Relaxed structures: amorphous Ge41Sb13Te25S21

A learned potential made each cell by melting and quenching, and DFT then relaxed it at 0 K.

A cell of the glass, with its volume free (Ge39S20Sb12Te24), relaxed in r2SCAN+rVV10:
95
Lattice="13.974 0 0 0 13.974 0 0 0 13.974" pbc="T T T"
S 6.818 13.661 0.001
Ge 1.428 10.582 0.085
S 2.649 4.78 0.294
S 3.965 8.163 0.523
Te 13.249 11.777 0.738
Te 3.576 12.014 0.672
Ge 7.885 9.443 1.006
S 9.554 11.12 1.064
Ge 2.153 0.278 1.192
Ge 1.83 8.483 1.242
Te 11.18 0.807 1.321
Ge 0.022 6.751 1.305
S 12.126 8.061 1.55
Sb 4.148 2.075 1.558
Sb 10.454 6.236 1.768
Ge 6.895 12.896 2.109
Te 0.254 3 2.207
S 6.228 10.697 2.331
Sb 9.281 13.547 3.023
Te 7.954 2.121 3.065
Ge 5.694 0.732 3.249
Ge 13.059 0.853 3.163
Sb 4.888 6.109 3.244
Te 8.402 7.682 3.192
Sb 0.897 12.894 3.216
Ge 2.545 2.878 3.523
S 11.258 4.837 3.564
Ge 0.447 6.279 3.764
Te 1.805 8.791 3.95
Ge 2.584 5.211 4.211
Ge 4.468 8.311 4.721
Ge 6.21 10.247 4.757
Te 6.366 4.515 5.015
Ge 10.189 2.41 5.207
Te 11.627 8.642 5.168
Te 4.018 11.845 5.306
Te 11.935 12.272 5.259
Ge 12.392 5.796 5.413
Ge 12.78 1.507 5.524
Ge 8.958 9.012 5.463
Ge 9.237 11.963 5.544
Ge 2.822 1.6 5.623
Sb 5.222 0.4 5.834
S 13.767 3.531 5.872
Sb 0.989 13.82 6.269
Ge 2.577 5.436 6.718
Te 8.959 0.478 6.764
S 10.061 4.097 6.769
Ge 11.578 0.06 7.192
Ge 6.181 5.846 7.258
Sb 4.118 7.544 7.302
Te 8.513 6.981 7.536
Te 3.384 3.157 7.638
Ge 11.843 9.478 7.636
Ge 13.413 3.642 8.138
Te 0.18 10.56 8.202
Te 6.63 10.869 8.172
Te 9.864 11.139 8.178
Te 0.568 6.007 8.339
Sb 3.698 10.971 8.332
S 3.612 13.433 8.752
Ge 11.011 3.917 8.89
S 6.154 4.264 8.855
Sb 0.596 1.401 9.033
S 11.395 7.778 9.097
Ge 7.679 8.76 9.391
S 10.623 1.745 9.749
Ge 12.277 13.932 9.661
Ge 8.157 4.475 9.969
Te 7.16 0.352 10.129
S 5.99 7.671 10.473
Ge 10.039 9.096 10.475
Ge 13.693 9.162 10.509
Ge 4.62 13.962 10.698
S 3.565 10.311 11.058
S 3.316 6.081 11.248
Ge 11.212 5.352 11.261
S 3.935 1.977 11.471
Ge 1.638 2.157 11.471
S 1.465 13.027 11.457
Ge 7.283 6.186 11.594
Ge 1.343 10.752 11.623
Te 7.494 2.528 11.791
Te 11.806 10.612 11.92
Ge 10.162 1.704 12.078
Ge 1.73 4.68 12.138
Te 6.896 10.493 12.179
Ge 4.706 11.957 12.206
Te 9.453 7.416 12.543
Te 13.629 6.268 12.651
S 10.98 3.699 12.816
Sb 8.81 12.405 13.026
Sb 0.265 0.399 13.153
Ge 4.09 6.221 13.338
S 6.241 5.71 13.592

A cell of the glass, with its volume free (Ge41S21Sb14Te25), relaxed in r2SCAN+rVV10:
101
Lattice="14.1618 0 0 0 14.1618 0 0 0 14.1618" pbc="T T T"
S 0.157 1.909 0.136
Ge 9.846 5.297 0.227
Sb 2.267 8.929 0.406
Ge 2.797 1.181 0.668
S 4.428 10.673 0.678
Ge 6.776 7.852 1.056
S 4.848 14.029 1.124
Te 10.974 1.022 1.218
Ge 5.386 4.776 1.598
S 8.435 6.506 1.805
S 4.876 6.953 1.92
Te 14.02 11.833 1.999
Te 3.122 3.639 2.231
Ge 13.506 1.32 2.322
Ge 4.217 12.211 2.363
Te 13.521 4.164 2.548
Sb 7.839 0.057 2.592
Sb 10.634 4.149 2.731
Te 10.202 10.201 2.776
S 2.049 0.641 3.139
Sb 7.568 4.159 3.162
Sb 7.469 9.584 3.153
Te 13.72 7.874 3.29
Ge 6.45 12.06 3.432
Ge 2.057 12.573 3.713
Sb 10.417 13.724 3.783
Ge 4.076 1.707 3.94
S 3.082 9.182 4.105
Ge 11.297 8.31 4.285
Ge 10.414 5.974 4.699
Sb 7.399 1.745 4.908
Ge 14.146 5.552 4.859
S 3.936 5.675 5.104
Sb 10.293 2.165 5.203
Sb 0.889 9.668 5.208
Ge 7.924 5.908 5.346
Ge 3.491 7.729 5.799
S 3.027 2.427 5.895
Sb 7.71 8.567 5.856
Te 5.707 12.485 5.869
S 9.295 12.39 6.024
S 12.694 12.812 5.982
S 12.132 5.56 6.128
S 11.859 9.533 6.14
Ge 2.598 13.384 6.334
Ge 2.351 4.618 6.461
Te 13.849 2.376 6.767
S 1.447 7.84 6.836
Ge 5.307 8.81 7.046
Ge 0.206 13.987 6.989
Ge 7.723 13.774 7.143
S 2.488 11.253 7.392
Ge 10.998 12.793 7.517
Sb 5.273 2.263 7.741
Te 8.009 4.653 7.68
Ge 4.821 11.087 8.042
Te 10.143 1.162 8.082
Sb 12.376 8.072 8.059
Te 3.626 0.125 8.892
Ge 12.356 2.356 8.853
Te 3.854 4.404 8.956
S 5.869 7.865 9.037
Te 9.829 8.642 9.152
Ge 6.146 5.668 9.282
Te 7.875 11.988 9.406
Te 13.768 13.18 9.396
S 6.861 2.047 9.709
Sb 11.654 4.797 9.808
Ge 2.058 11.775 9.845
S 14.081 5.57 9.896
Sb 0.277 9.557 9.903
Ge 10.608 11.623 9.866
S 1.351 2.351 10.622
Ge 13.531 1.263 10.781
Ge 5.581 0.674 10.969
Te 4.325 10.484 10.998
Ge 13.335 7.496 11.219
Ge 10.558 7.223 11.321
S 8.999 5.425 11.447
S 3.134 6.553 11.392
Te 10.496 14.102 11.495
Ge 7.863 13.637 11.56
Ge 0.577 4.158 11.701
Ge 6.825 5.915 11.738
Ge 8.094 9.805 11.846
Te 12.946 10.607 12.126
Te 12.189 3.675 12.388
Ge 3.873 8.365 12.476
Te 4.333 2.481 12.589
Te 1.969 13.125 12.711
Ge 6.376 8.203 12.758
Ge 13.677 0.145 13.045
Ge 2.242 5.352 13.21
Ge 4.96 12.435 13.289
Ge 6.153 4.161 13.421
Te 9.914 8.629 13.436
Te 7.775 11.893 13.593
Te 0.113 7.063 13.682
Ge 0.768 11.019 13.84
Ge 11.567 12.984 13.824
Te 8.33 2.929 14.094

A cell of the glass, with its volume free (Ge41S21Sb12Te25), relaxed in r2SCAN+rVV10:
99
Lattice="14.1868 0 0 0 14.1868 0 0 0 14.1868" pbc="T T T"
Ge 6.713 9.623 0.047
S 8.534 2.707 0.324
Te 0.528 7.874 0.263
Ge 11.59 10.223 0.345
Ge 4.381 0.866 0.665
Ge 4.933 3.365 0.665
Te 13.995 13.486 0.718
S 10.032 11.7 1.098
Te 6.594 13.515 1.104
Ge 10.494 2.582 1.467
Ge 7.065 3.325 1.908
Sb 3.109 11.177 1.949
Sb 1.506 3.036 2.055
Te 3.482 5.034 2.097
Ge 3.214 8.303 2.069
Sb 13.24 9.257 2.198
Ge 11.573 0.236 2.378
Ge 0.524 11.532 2.364
Ge 7.12 9.527 2.499
Te 3.151 0.901 3.037
Te 7.759 5.603 3.076
Te 11.961 6.105 3.143
Ge 6.715 11.881 3.221
Ge 10.076 4.313 3.256
Ge 10.101 11.349 3.363
S 5.409 8.376 3.471
Sb 9.564 8.722 3.513
S 7.336 1.883 3.609
S 12.766 1.729 3.655
S 8.537 12.686 4.275
S 11.682 12.635 4.445
Sb 13.927 4.666 4.57
Ge 13.963 12.294 4.605
Te 1.29 7.014 4.765
Ge 5.468 1.384 4.872
Te 4.783 12.069 4.989
Sb 0.385 0.705 5.063
Ge 3.971 9.395 5.135
Ge 10.19 3.854 5.664
Te 4.367 3.749 5.812
Te 12.242 8.975 5.789
Sb 6.236 5.897 6.123
Te 8.68 8.553 6.152
Sb 0.464 10.291 6.329
S 10.489 1.775 6.531
Sb 12.226 5.141 6.862
Ge 8.189 4.315 7.015
Ge 10.465 10.628 6.984
Ge 6.516 10.973 7.031
S 5.15 9.007 7.105
Te 3.097 0.151 7.167
Te 7.268 0.234 7.204
Ge 2.319 6.656 7.307
Ge 13.608 0.735 7.599
Ge 12.121 2.664 7.844
S 12.146 13.265 8.077
Te 1.489 4.156 8.213
Ge 6.882 2.648 8.328
Ge 3.339 10.339 8.447
Ge 13.49 11.498 8.428
Te 0.27 7.84 8.646
Ge 4.367 3.279 8.684
Te 9.35 5.814 8.853
Te 5.15 5.906 8.915
S 5.307 11.625 8.983
Ge 5.145 13.984 8.968
Ge 9.405 0.243 9.056
S 11.798 10.076 9.161
Sb 1.45 0.701 9.373
Te 8.504 12.027 10.009
S 11.755 2.625 10.096
Te 1.178 12.097 10.157
S 3.727 9.023 10.317
Ge 9.963 3.903 10.593
Te 8.008 2.132 10.735
Sb 0.298 4.826 10.692
Ge 7.206 5.864 10.739
Ge 1.713 8.206 10.762
S 7.27 8.181 10.911
Ge 10.708 11.116 10.942
Te 11.922 7.238 11.436
Ge 3.951 3.169 11.599
S 2.065 6.179 11.724
S 12.029 12.731 11.745
S 4.865 1.043 12.025
S 4.313 11.869 12.39
Ge 10.564 9.19 12.539
Ge 10.551 5.328 12.6
Ge 0.813 9.809 12.571
Sb 2.76 0.02 12.891
S 5.518 4.291 12.922
Ge 8.324 8.274 12.886
Ge 6.573 11.931 13.02
Te 1.686 2.755 13.275
Ge 13.212 11.553 13.261
Ge 2.999 10.463 13.59
S 8.802 6.223 13.738
Te 4.498 8.242 13.782
Te 12.147 3.793 13.962

A cell of the glass, with its volume free (Ge41S21Sb14Te25), relaxed in r2SCAN+rVV10:
101
Lattice="14.18 0 0 0 14.18 0 0 0 14.18" pbc="T T T"
Sb 6.96 10.208 0.056
Ge 11.956 14.003 0.05
S 11.724 11.562 0.26
Sb 6.223 5.689 0.648
Te 9.107 4.968 0.667
S 3.457 6.173 0.894
Ge 3.717 2.986 1.212
Ge 14.024 8.65 1.33
Sb 0.677 5.865 1.456
S 4.925 10.379 1.491
S 2.011 9.347 1.749
S 4.275 0.745 1.764
Ge 12.119 3.023 2.005
Te 7.745 12.833 1.955
Sb 0.857 13.853 2.123
Ge 12.565 10.606 2.152
Ge 6.509 1.607 2.375
S 5.463 3.825 2.453
Ge 1.699 3.584 2.567
Te 7.199 7.49 2.633
Te 10.035 1.666 2.734
Te 12.213 5.546 2.783
Ge 2.799 7.231 2.811
Ge 14.064 1.988 3.096
Te 10.358 9.648 3.082
Ge 6.025 11.284 3.229
Ge 13.295 12.525 3.56
Ge 2.984 0.536 3.784
Ge 11.107 13.655 3.839
Ge 9.283 11.926 3.964
Ge 5.03 7.073 4.09
S 2.583 4.303 4.495
Te 3.999 12.335 4.554
Te 8.29 4.816 4.981
Ge 7.049 9.706 4.969
Sb 0.117 5.936 5.074
Sb 1.327 9.498 5.093
Ge 4.242 2.694 5.22
S 13.353 8.235 5.219
Ge 5.591 4.903 5.415
S 4.974 8.801 5.517
Ge 13.349 2.102 5.587
Ge 13.967 11.634 5.792
S 7.174 0.272 6.004
Te 11.478 0.3 6.316
Ge 8.755 12.61 6.535
Te 12.455 4.38 6.649
Te 10.219 9.679 6.79
Ge 5.385 13.113 6.836
S 6.857 11.202 6.863
Sb 9.247 3.146 7.098
Te 1.547 13.042 7.093
Ge 0.85 1.37 7.283
Ge 6.687 2.25 7.285
S 1.927 6.53 7.264
Sb 7.995 6.925 7.372
Ge 1.82 8.798 7.615
Ge 12.451 10.757 7.592
Te 3.105 2.607 7.701
Te 5.421 5.935 7.901
Ge 13.951 9.195 8.861
Te 3.824 9.63 8.979
Sb 9.516 5.206 9.124
Sb 0.845 5.395 9.221
Ge 9.463 10.089 9.299
Ge 11.703 12.478 9.293
S 0.162 1.699 9.416
Te 9.036 12.73 9.496
Te 7.239 8.789 9.561
S 13.341 7.202 9.704
Ge 4.681 14.136 9.662
Te 6.911 1.551 9.867
Ge 12.64 0.446 10.173
S 0.503 10.925 10.216
Ge 2.771 11.767 10.22
S 10.962 1.967 10.261
Sb 4.991 4.137 10.586
S 5.771 12.155 10.564
Ge 11.24 9.104 10.765
Ge 7.605 4.947 10.98
Sb 2.664 6.26 11.334
S 11.547 11.391 11.351
Ge 7.882 7.351 11.706
Te 3.215 0.929 11.781
S 13.473 14.074 12.198
Ge 10.44 1.986 12.445
Te 12.31 5.412 12.485
Sb 13.769 11.387 12.613
Ge 8.521 3.521 12.822
Ge 0.718 5.181 12.941
Te 5.636 8.033 12.896
Te 9.769 8.626 12.95
Ge 4.59 2.816 12.958
Sb 5.535 12.456 12.957
Te 2.825 11.557 13.065
S 9.947 14.092 13.095
S 14.105 8.808 13.201
Te 0.678 2.587 13.346
Ge 2.468 8.826 13.53
Te 6.85 1.621 13.659
Ge 12.295 3.104 13.715

A cell of the glass, with its volume free (Ge41S21Sb12Te25), relaxed in r2SCAN+rVV10:
99
Lattice="14.0893 0 0 0 14.0893 0 0 0 14.0893" pbc="T T T"
Ge 9.812 0.876 0.03
S 2.516 10.28 0.305
S 0.105 6.243 0.432
Ge 2.264 6.696 0.431
Sb 13.589 0.333 0.541
Ge 6.047 8.167 0.584
S 8.073 9.075 0.829
S 5.491 11.837 0.919
Te 9.603 12.466 0.87
Ge 6.829 5.827 1.275
S 6.738 1.225 1.512
Ge 4.804 4.432 1.59
Ge 4.379 9.911 1.663
Te 13.581 10.051 1.799
Te 1.805 13.277 1.867
Te 0.664 2.828 1.995
Ge 10.878 1.703 2.227
Ge 4.613 2.004 2.226
Te 11.053 6.799 2.331
S 2.646 7.467 2.515
S 12.271 13.98 2.577
Ge 7.79 2.993 3.021
Ge 12.413 3.552 3.092
Ge 3.862 5.804 3.397
Sb 8.33 6.973 3.382
Ge 11.8 9.124 3.439
Ge 2.317 1.342 3.598
Ge 0.776 11.465 3.576
Ge 3.134 10.594 3.83
S 10.081 10.392 3.932
S 9.418 1.489 3.998
Ge 13.292 6.296 3.959
Ge 9.147 13.14 4.081
S 5.884 2.38 4.299
Te 4.341 12.904 4.286
S 5.503 6.891 4.515
S 6.834 10.095 4.547
Te 2.317 4.562 5.119
S 12.89 8.374 5.205
Ge 13.924 13.174 5.18
Te 8.651 4.875 5.326
Ge 12.794 2.634 5.49
Ge 8.786 9.097 5.453
Ge 11.366 13.075 5.545
S 3.442 9.2 5.583
Ge 6.236 11.859 5.713
S 7.703 13.516 6.001
Ge 6.21 5.461 6.135
Sb 1.053 1.545 6.375
Sb 4.61 3.248 6.433
Te 12.539 5.138 6.4
Sb 1.38 9.059 6.948
Te 11.128 1.243 7.079
Sb 3.353 13.769 7.328
Ge 0.944 5.79 7.352
Te 1.064 11.948 7.409
Te 11.474 11.337 7.503
Sb 8.78 10.625 7.809
Te 6.306 7.199 8.055
Te 5.355 11.641 8.188
S 6.273 1.551 8.312
Ge 13.396 0.409 8.435
Ge 1.285 3.443 8.357
Ge 7.412 13.482 8.654
Te 11.978 7.89 9.065
Te 3.015 8.651 9.238
Te 3.689 4.252 9.307
Sb 11.457 3.967 9.491
Sb 8.027 5.685 9.693
Ge 9.756 9.177 9.808
Ge 4.802 1.936 9.961
Te 2.807 0.203 10.066
Ge 13.205 12.233 10.221
Sb 13.754 2.394 10.313
Ge 13.176 9.677 10.649
Te 9.588 2.2 10.708
Te 0.431 5.871 10.83
S 8.525 7.695 11.005
Ge 1.186 8.418 11.046
Ge 11.806 6.024 11.376
S 11.122 12.558 11.427
S 6.463 4.963 11.485
Te 6.748 13.167 11.579
Ge 9.857 10.624 11.844
Ge 5.891 1.504 12.14
Te 5.195 8.675 12.176
S 0.424 12.234 12.159
Ge 11.578 1.523 12.402
Sb 4.253 12.243 12.883
Ge 2.725 8.531 12.98
Te 11.896 9.274 12.963
Ge 0.377 4.237 13.328
Sb 8.21 4.834 13.251
Ge 12.515 12.024 13.401
Te 3.674 0.984 13.478
Te 11.78 3.962 13.621
Ge 7.757 11.026 13.592
Ge 7.687 2.198 13.732
S 3.504 4.936 13.879

A cell of the glass, with its volume free (Ge41S21Sb14Te25), relaxed in r2SCAN+rVV10:
101
Lattice="14.1253 0 0 0 14.1253 0 0 0 14.1253" pbc="T T T"
Te 4.464 0.917 0.006
Te 11.999 12.304 0.276
S 12.506 8.623 0.483
Ge 7.119 3.529 0.744
Ge 10.938 4.165 0.843
Ge 8.018 6.902 0.782
Ge 13.918 10.457 1.208
Te 6.651 11.714 1.239
Te 2.197 3.966 1.277
Sb 5.408 6.224 1.266
Ge 3.741 8.52 1.344
S 12.747 5.334 1.718
S 8.801 4.917 1.812
Sb 14.118 0.281 2.139
Ge 5.702 13.997 2.08
Te 7.901 1.374 2.266
Te 1.356 7.883 2.267
Te 9.03 8.734 2.337
Te 11.334 2.237 2.649
Te 2.151 12.525 2.603
Ge 1.198 2.491 3.21
Sb 4.427 10.111 3.412
S 12.945 10.525 3.369
Te 10.035 13.034 3.581
Ge 13.27 3.754 3.791
Ge 11.484 7.387 3.991
Sb 5.935 7.737 3.982
Te 5.3 3.372 4.155
Sb 4.142 13.56 4.289
Sb 12.75 12.745 4.35
Ge 2.285 8.81 4.621
Ge 3.14 1.944 4.719
Sb 3.425 6.37 4.744
Te 13.935 6.106 4.992
Te 10.005 5.592 5.348
S 8.896 2.201 5.714
Ge 9.269 14.084 5.884
Ge 11.92 8.809 6.1
S 7.426 12.791 6.064
Sb 7.641 8.156 6.188
Te 12.727 2.563 6.32
Ge 0.348 9.179 6.316
S 10.784 10.752 6.302
Sb 6.711 2.918 6.584
S 4.215 10.43 6.684
Ge 0.775 0.905 6.821
S 2.565 2.421 6.855
Ge 6.933 5.675 7.028
Te 0.598 11.603 7.29
Ge 13.693 4.841 7.351
Te 4.236 5.704 7.394
S 10.793 13.977 7.49
Ge 11.314 5.627 7.628
Ge 5.756 9.196 7.804
S 0.968 7.718 8.017
S 11.212 7.911 8.139
S 4.727 13.965 8.053
Ge 6.644 12.814 8.165
Ge 11.334 11.834 8.267
Ge 2.785 10.806 8.413
S 6.733 10.796 9.104
S 0.108 0.63 9.312
Te 9.894 4.121 9.337
Ge 7.846 5.72 9.343
Ge 4.631 7.619 9.439
Te 1.264 4.234 9.552
Ge 2.339 8.67 9.57
Ge 3.507 12.859 9.58
S 7.817 14.023 9.631
Ge 12.881 8.811 9.822
Ge 13.196 2.747 9.992
Ge 9.39 12.324 10.165
Te 5.211 2.947 10.372
Ge 5.737 5.461 10.528
Te 8.569 7.945 10.493
Ge 2.002 0.425 10.56
Te 12.684 6.524 11.178
S 11.341 10.075 11.288
S 10.734 13.888 11.26
S 4.787 12.338 11.376
Sb 2.667 2.826 11.592
Sb 12.574 12.222 11.649
Ge 6.094 0.256 11.74
Sb 1.118 9.851 11.667
Te 5.56 8.971 11.974
S 8.371 11.303 12.011
Ge 10.601 4.599 12.36
Te 2.749 6.309 12.54
S 1.43 13.458 12.496
Te 8.441 2.683 12.588
Ge 5.392 6.43 12.726
Te 13.188 2.429 12.771
Ge 9.472 6.953 12.789
Ge 14.116 7.636 13.107
Ge 3.188 8.914 13.107
Ge 7.641 13.004 13.264
Ge 3.445 12.522 13.455
Sb 10.316 9.48 13.728
Ge 1.448 1.505 13.936
Ge 0.047 4.932 13.981
Sb 9.655 0.5 14.112
